Relaxed surfaces of Mo4Fe4GeSi3 (Pmn21)

Miller indices refer to the conventional cell with roughly a = 6.8 Å, b = 7.5 Å, c = 6.3 Å. A slab's termination, or an adsorbate's site, needn't be the most stable one. Unless it was free, the lattice is the bulk crystal's, which may come from another functional.

A (010) slab (16 Fe, 4 Ge, 16 Mo and 12 Si atoms, net moment 1.1 μB), relaxed in r2SCAN:
48
Lattice="6.2681 0 0 0 6.773 0 0 0 28.3365" pbc="T T F"
Ge 1.74 0 7.157
Si 1.694 3.386 7.344
Mo 6.099 1.708 7.637
Mo 6.099 5.065 7.637
Fe 3.99 0 8.079
Fe 3.96 3.386 8.084
Fe 2.281 1.681 8.97
Fe 2.281 5.092 8.97
Si 4.592 1.694 9.614
Si 4.592 5.079 9.614
Mo 0.272 0 9.671
Mo 0.271 3.386 9.702
Mo 3.32 3.386 11.035
Mo 3.329 0 11.063
Si 1.491 1.69 11.281
Si 1.491 5.083 11.281
Fe 5.418 1.633 11.816
Fe 5.418 5.14 11.816
Fe 0.81 0 12.715
Fe 0.835 3.386 12.712
Si 4.734 0 13.342
Ge 4.734 3.386 13.276
Mo 2.87 1.677 13.535
Mo 2.87 5.096 13.535
Mo 6.004 1.709 14.802
Mo 6.004 5.064 14.802
Si 1.6 3.386 14.995
Ge 1.6 0 15.06
Fe 3.969 0 15.624
Fe 3.944 3.386 15.621
Fe 2.284 1.754 16.521
Fe 2.284 5.019 16.521
Si 4.625 1.697 17.056
Si 4.625 5.076 17.056
Mo 0.186 0 17.302
Mo 0.195 3.386 17.273
Mo 3.405 0 18.634
Si 1.458 1.692 18.722
Mo 3.406 3.386 18.665
Si 1.458 5.08 18.722
Fe 5.415 1.706 19.367
Fe 5.415 5.067 19.367
Fe 0.826 0 20.253
Fe 0.856 3.386 20.258
Mo 2.965 1.678 20.699
Mo 2.965 5.094 20.699
Si 4.828 0 20.992
Ge 4.874 3.386 21.18

A (210) slab (32 Fe, 8 Ge, 32 Mo and 24 Si atoms, net moment 0.7 μB), relaxed in r2SCAN:
96
Lattice="6.2681 0 0 0 16.4659 0 0 0 26.4438" pbc="T T F"
Ge 2.557 12.301 7.462
Mo 6.004 2.759 7.717
Mo 3.388 7.135 7.73
Mo 3.265 14.964 7.689
Ge 4.63 4.893 7.798
Si 4.611 0.682 7.948
Si 4.753 9.183 8.108
Si 4.845 13.077 8.067
Fe 0.746 5.539 8.249
Mo 0.268 11.184 8.172
Fe 2.335 1.325 8.252
Fe 2.372 9.762 8.334
Fe 0.812 13.705 8.331
Si 1.791 3.533 8.744
Si 1.303 7.7 8.788
Si 1.286 15.848 8.802
Fe 3.992 2.838 9.204
Fe 5.328 7.017 9.232
Fe 5.319 15.199 9.198
Fe 4.018 11.156 9.283
Mo 0.138 1.431 9.791
Mo 2.922 5.626 9.778
Mo 2.847 13.725 9.871
Mo 0.142 9.538 10.041
Mo 5.985 4.262 10.284
Mo 3.313 0.12 10.355
Mo 3.316 8.41 10.416
Mo 6.058 12.454 10.396
Fe 2.191 10.972 10.841
Fe 2.217 2.666 10.947
Fe 0.834 6.884 11.016
Fe 0.851 15.073 11.019
Si 4.558 2.194 11.326
Si 4.773 6.282 11.357
Si 4.536 10.456 11.403
Ge 4.756 14.495 11.364
Si 1.475 0.637 12.003
Ge 1.586 4.758 11.962
Si 1.585 12.974 12.048
Si 1.507 8.888 12.102
Fe 5.381 0.155 12.217
Fe 3.953 4.235 12.204
Fe 5.381 8.363 12.249
Fe 3.887 12.449 12.295
Mo 0.181 2.687 12.89
Mo 2.876 6.827 12.936
Mo 2.844 15.069 12.916
Mo 0.183 10.942 12.975
Mo 3.317 1.595 13.469
Mo 6.01 5.709 13.508
Mo 5.978 13.933 13.528
Mo 3.315 9.849 13.554
Fe 0.753 0.088 14.149
Fe 2.247 4.174 14.195
Fe 0.819 8.301 14.24
Fe 2.247 12.382 14.227
Si 4.641 3.648 14.341
Si 4.609 11.9 14.441
Si 4.719 16.029 14.395
Ge 4.72 7.779 14.482
Si 1.402 2.081 15.041
Si 1.639 6.254 15.087
Si 1.424 10.342 15.118
Ge 1.622 14.508 15.08
Fe 3.968 5.653 15.428
Fe 3.985 13.93 15.425
Fe 5.351 9.871 15.497
Fe 5.325 1.564 15.603
Mo 2.924 0.083 16.048
Mo 0.182 4.126 16.028
Mo 0.179 12.416 16.089
Mo 2.85 8.274 16.16
Mo 3.276 2.998 16.402
Mo 5.981 15.278 16.573
Mo 6.056 6.911 16.665
Mo 3.272 11.105 16.653
Fe 0.883 1.381 17.161
Fe 2.194 5.52 17.211
Fe 0.858 9.699 17.239
Fe 2.185 13.803 17.246
Si 4.42 13.154 17.641
Si 4.437 4.837 17.656
Si 4.925 9.003 17.699
Fe 5.506 2.775 18.109
Fe 3.946 15.297 18.113
Fe 3.88 6.998 18.195
Fe 5.469 11.211 18.192
Mo 3.402 1.353 18.272
Si 1.619 3.354 18.335
Si 1.711 15.926 18.376
Si 1.477 11.855 18.496
Ge 1.496 7.644 18.646
Mo 0.254 5.402 18.714
Mo 2.87 9.778 18.727
Mo 0.131 14.039 18.755
Ge 5.691 0.235 18.982

A (100) slab (32 Fe, 8 Ge, 32 Mo and 24 Si atoms), relaxed in r2SCAN with the first 48 atoms held:
96
Lattice="6.2681 0 0 0 15.0085 0 0 0 26.5043" pbc="T T F"
Si 4.748 0.823 10.676
Fe 0.828 1.433 10.676
Mo 3.376 3.13 10.676
Mo 0.224 4.339 10.676
Fe 3.982 6.047 10.676
Ge 1.62 6.598 10.676
Si 4.748 8.327 10.676
Fe 0.828 8.938 10.676
Mo 3.376 10.634 10.676
Mo 0.224 11.844 10.676
Fe 3.982 13.551 10.676
Ge 1.62 14.102 10.676
Fe 5.433 2.369 12.298
Fe 5.433 9.873 12.298
Mo 2.885 0.626 12.354
Si 1.523 2.871 12.364
Si 4.657 4.633 12.376
Fe 2.299 5.135 12.441
Mo 6.019 6.878 12.385
Mo 2.885 8.13 12.354
Si 1.523 10.376 12.364
Si 4.657 12.137 12.376
Fe 2.299 12.639 12.441
Mo 6.019 14.383 12.385
Ge 4.754 0.906 14.063
Fe 0.848 1.457 14.063
Mo 3.358 3.165 14.063
Mo 0.242 4.374 14.063
Fe 3.963 6.071 14.063
Si 1.614 6.681 14.063
Ge 4.754 8.411 14.063
Fe 0.848 8.962 14.063
Mo 3.358 10.669 14.063
Mo 0.242 11.879 14.063
Fe 3.963 13.575 14.063
Si 1.614 14.185 14.063
Si 4.657 4.633 15.75
Fe 2.299 5.135 15.685
Mo 6.019 6.878 15.741
Si 4.657 12.137 15.75
Fe 2.299 12.639 15.685
Mo 6.019 14.383 15.741
Mo 2.885 0.626 15.772
Fe 5.433 2.369 15.828
Si 1.523 2.871 15.762
Mo 2.885 8.13 15.772
Fe 5.433 9.873 15.828
Si 1.523 10.376 15.762
Ge 4.724 1.028 6.985
Ge 4.724 8.532 6.985
Si 1.547 6.471 7.121
Si 1.547 13.975 7.121
Fe 0.854 1.249 7.448
Fe 3.906 6.229 7.418
Fe 0.854 8.753 7.448
Fe 3.906 13.733 7.418
Mo 3.38 3.177 7.531
Mo 0.276 4.308 7.505
Mo 3.38 10.682 7.531
Mo 0.276 11.813 7.505
Mo 2.948 0.65 8.934
Fe 2.291 5.149 8.94
Mo 6.015 6.891 8.915
Mo 2.948 8.154 8.934
Fe 2.291 12.653 8.94
Mo 6.015 14.395 8.915
Fe 5.4 2.301 9.001
Si 1.513 2.861 9.012
Si 4.675 4.635 8.982
Fe 5.4 9.806 9.001
Si 1.513 10.365 9.012
Si 4.675 12.14 8.982
Si 4.749 0.877 17.401
Fe 0.842 1.431 17.427
Fe 3.989 6.048 17.418
Si 4.749 8.382 17.401
Fe 0.842 8.935 17.427
Fe 3.989 13.552 17.418
Mo 3.356 3.116 17.468
Mo 0.211 4.339 17.47
Ge 1.595 6.591 17.52
Mo 3.356 10.621 17.468
Mo 0.211 11.843 17.47
Ge 1.595 14.095 17.52
Mo 2.964 0.614 18.947
Mo 2.964 8.118 18.947
Fe 5.465 2.507 18.983
Fe 2.36 4.88 19.023
Mo 5.851 6.933 18.955
Fe 5.465 10.011 18.983
Fe 2.36 12.384 19.023
Mo 5.851 14.437 18.955
Si 1.561 2.664 19.327
Si 4.701 4.755 19.315
Si 1.561 10.169 19.327
Si 4.701 12.259 19.315

A (001) slab (32 Fe, 8 Ge, 32 Mo and 24 Si atoms), relaxed in r2SCAN with the first 36 atoms held:
96
Lattice="6.773 0 0 0 15.0085 0 0 0 26.5298" pbc="T T F"
Si 1.687 4.633 11.119
Si 5.086 4.633 11.119
Si 1.687 12.137 11.119
Si 5.086 12.137 11.119
Si 3.386 0.823 11.21
Ge 0 0.906 11.216
Si 3.386 8.327 11.21
Ge 0 8.411 11.216
Fe 1.765 2.369 11.895
Fe 5.008 2.369 11.895
Fe 1.765 9.873 11.895
Fe 5.008 9.873 11.895
Mo 1.678 6.878 12.481
Mo 5.095 6.878 12.481
Mo 1.678 14.383 12.481
Mo 5.095 14.383 12.481
Mo 3.386 4.339 12.953
Mo 0 4.374 12.972
Mo 3.386 11.844 12.953
Mo 0 11.879 12.972
Fe 3.386 1.433 13.558
Fe 0 1.457 13.577
Fe 3.386 8.938 13.558
Fe 0 8.962 13.577
Si 1.699 2.871 14.253
Si 5.074 2.871 14.253
Ge 3.386 6.598 14.35
Si 0 6.681 14.344
Si 1.699 10.376 14.253
Si 5.074 10.376 14.253
Ge 3.386 14.102 14.35
Si 0 14.185 14.344
Fe 1.622 5.135 15.029
Fe 5.151 5.135 15.029
Fe 1.622 12.639 15.029
Fe 5.151 12.639 15.029
Fe 0 1.443 7.439
Fe 0 8.948 7.439
Fe 3.386 1.49 7.48
Fe 3.386 8.995 7.48
Si 1.641 3.008 7.893
Si 5.132 3.008 7.893
Ge 3.386 6.606 7.86
Si 1.641 10.512 7.893
Si 5.132 10.512 7.893
Ge 3.386 14.111 7.86
Si 0 6.701 8.084
Si 0 14.206 8.084
Fe 1.655 5.168 8.758
Fe 5.118 5.168 8.758
Fe 1.655 12.672 8.758
Fe 5.118 12.672 8.758
Mo 1.735 0.725 9.31
Mo 5.038 0.725 9.31
Mo 1.735 8.229 9.31
Mo 5.038 8.229 9.31
Mo 3.386 3.121 9.845
Mo 3.386 10.625 9.845
Mo 0 3.165 9.882
Mo 0 10.669 9.882
Fe 0 6.084 10.427
Fe 3.386 6.074 10.384
Fe 0 13.588 10.427
Fe 3.386 13.578 10.384
Mo 1.663 0.62 15.677
Mo 5.11 0.62 15.677
Mo 1.663 8.124 15.677
Mo 5.11 8.124 15.677
Mo 0 3.046 16.094
Mo 3.386 3.048 16.087
Mo 0 10.55 16.094
Mo 3.386 10.552 16.087
Fe 0 6.097 16.681
Fe 3.386 6.051 16.685
Fe 0 13.601 16.681
Fe 3.386 13.555 16.685
Si 1.692 4.506 17.289
Si 5.081 4.506 17.289
Si 1.692 12.01 17.289
Si 5.081 12.01 17.289
Si 3.386 0.818 17.574
Si 3.386 8.323 17.574
Ge 0 0.981 17.8
Ge 0 8.485 17.8
Fe 1.888 2.401 18.373
Fe 4.885 2.401 18.373
Fe 1.888 9.905 18.373
Fe 4.885 9.905 18.373
Mo 1.711 6.7 18.619
Mo 5.062 6.7 18.619
Mo 1.711 14.204 18.619
Mo 5.062 14.204 18.619
Mo 0 4.727 19.001
Mo 3.386 4.74 19.031
Mo 0 12.231 19.001
Mo 3.386 12.244 19.031
